Relaxed surfaces of RaTe (Fm-3m)

Miller indices refer to the conventional cell with roughly a = 7.1 Å. A slab's termination, or an adsorbate's site, needn't be the most stable one. Unless it was free, the lattice is the bulk crystal's, which may come from another functional.

A (100) slab with O added as an adsorbate (1 O, 3 Ra and 3 Te atoms), relaxed in r2SCAN+rVV10 with the first 4 atoms held:
7
Lattice="5.1011 0 0 0 5.1011 0 0 0 23.1341" pbc="T T F"
Te 0 0 6.714
Ra 2.551 2.551 6.778
Ra 0 0 10.317
Te 2.551 2.551 10.317
O 5.1 4.542 12.92
Ra 2.549 3.539 13.669
Te 0 0.767 14.444

A (100) slab with S added as an adsorbate (3 Ra, 1 S and 3 Te atoms), relaxed in r2SCAN+rVV10 with the first 4 atoms held:
7
Lattice="5.1011 0 0 0 5.1011 0 0 0 23.1341" pbc="T T F"
Te 0 0 6.714
Ra 2.551 2.551 6.778
Ra 0 0 10.317
Te 2.551 2.551 10.317
Te 5.1 0.385 13.76
Ra 2.55 2.973 14.273
S 5.1 4.17 15.786

A (100) slab (3 Ra and 3 Te atoms), relaxed in r2SCAN+rVV10 with the first 4 atoms held:
6
Lattice="5.1011 0 0 0 5.1011 0 0 0 23.1341" pbc="T T F"
Te 0 0 6.714
Ra 2.551 2.551 6.778
Ra 0 0 10.317
Te 2.551 2.551 10.317
Ra 2.513 2.549 13.857
Te 5.062 5.1 13.918
